Relaxed crystal structures

TaVNi4 (P4/mmm), relaxed in r2SCAN:
{"group": "P4/mmm", "cell": {"a": 3.071, "c": 7.719}, "sites": [["Ta", "1a", 0, 0, 0], ["V", "1d", 0.5, 0.5, 0.5], ["Ni", "2h", 0.5, 0.5, 0.1735], ["Ni", "2g", 0, 0, 0.3411]]}

Ta2ReOs (Fm-3m), relaxed in r2SCAN:
{"group": "Fm-3m", "cell": {"a": 6.354}, "sites": [["Re", "4a", 0, 0, 0], ["Os", "4b", 0.5, 0.5, 0.5], ["Ta", "8c", 0.25, 0.25, 0.25]]}

Ta3Ni9Al4 (Pm-3m), relaxed in r2SCAN:
{"group": "Pm-3m", "cell": {"a": 5.873}, "sites": [["Ni", "1a", 0, 0, 0], ["Ta", "3c", 0, 0.5, 0.5], ["Al", "1b", 0.5, 0.5, 0.5], ["Al", "3d", 0.5, 0, 0], ["Ni", "8g", 0.2505, 0.2505, 0.2505]]}

Ta2OsIr (P4/mmm), relaxed in PBEsol:
{"group": "P4/mmm", "cell": {"a": 4.14, "c": 3.671}, "sites": [["Os", "1a", 0, 0, 0], ["Ir", "1c", 0.5, 0.5, 0], ["Ta", "2e", 0, 0.5, 0.5]]}

Ta3VNi8Ga4 (Pm-3m), relaxed in r2SCAN:
{"group": "Pm-3m", "cell": {"a": 5.879}, "sites": [["V", "1a", 0, 0, 0], ["Ta", "3c", 0, 0.5, 0.5], ["Ga", "1b", 0.5, 0.5, 0.5], ["Ga", "3d", 0.5, 0, 0], ["Ni", "8g", 0.2437, 0.2437, 0.2437]]}

TaCoNiAl (F-43m), relaxed in r2SCAN:
{"group": "F-43m", "cell": {"a": 5.943}, "sites": [["Ta", "4a", 0, 0, 0], ["Al", "4b", 0.5, 0.5, 0.5], ["Co", "4c", 0.25, 0.25, 0.25], ["Ni", "4d", 0.75, 0.75, 0.75]]}

Ta3MoNi8Ga4 (Pm-3m), relaxed in r2SCAN:
{"group": "Pm-3m", "cell": {"a": 5.907}, "sites": [["Mo", "1a", 0, 0, 0], ["Ta", "3c", 0, 0.5, 0.5], ["Ga", "1b", 0.5, 0.5, 0.5], ["Ga", "3d", 0.5, 0, 0], ["Ni", "8g", 0.2486, 0.2486, 0.2486]]}

Ta2VNi6Ga3 (I4/mmm), relaxed in r2SCAN:
{"group": "I4/mmm", "cell": {"a": 4.134, "c": 17.709}, "sites": [["V", "2a", 0, 0, 0], ["Ta", "4e", 0, 0, 0.3348], ["Ga", "2b", 0, 0, 0.5], ["Ga", "4e", 0, 0, 0.1633], ["Ni", "8g", 0, 0.5, 0.0786], ["Ni", "4d", 0, 0.5, 0.25]]}

Ta2MnNi6Ga3 (I4/mmm), relaxed in r2SCAN:
{"group": "I4/mmm", "cell": {"a": 4.233, "c": 17.075}, "sites": [["Mn", "2a", 0, 0, 0], ["Ta", "4e", 0, 0, 0.3343], ["Ga", "2b", 0, 0, 0.5], ["Ga", "4e", 0, 0, 0.1648], ["Ni", "8g", 0, 0.5, 0.0848], ["Ni", "4d", 0, 0.5, 0.25]]}

Ta2VNi6Ga3 (Immm), relaxed in r2SCAN:
{"group": "Immm", "cell": {"a": 4.135, "b": 12.418, "c": 5.89}, "sites": [["V", "2a", 0, 0, 0], ["Ta", "4g", 0, 0.3353, 0], ["Ga", "2c", 0.5, 0.5, 0], ["Ga", "4h", 0, 0.3298, 0.5], ["Ni", "4j", 0.5, 0, 0.2336], ["Ni", "8l", 0, 0.161, 0.2395]]}

Ta2VNi6Ga3 (P63/mmc), relaxed in r2SCAN:
{"group": "P6_3/mmc", "cell": {"a": 3.986, "c": 22.707}, "sites": [["V", "2d", "1/3", "2/3", 0.75], ["Ta", "4f", "1/3", "2/3", 0.0849], ["Ga", "2a", 0, 0, 0], ["Ga", "4e", 0, 0, 0.1744], ["Ni", "4f", "1/3", "2/3", 0.1964], ["Ni", "4f", "1/3", "2/3", 0.53], ["Ni", "4f", "1/3", "2/3", 0.6394]]}

Ta2VNi6Ga3 (Cmcm), relaxed in r2SCAN:
{"group": "Cmcm", "cell": {"a": 11.967, "b": 6.9, "c": 7.599}, "sites": [["V", "4c", 0, 0.3324, 0.25], ["Ta", "8g", 0.3336, 0.3332, 0.25], ["Ga", "4a", 0, 0, 0], ["Ga", "8e", 0.3342, 0, 0], ["Ni", "8f", 0, 0.3338, 0.5856], ["Ni", "16h", 0.3331, 0.3331, 0.5882]]}
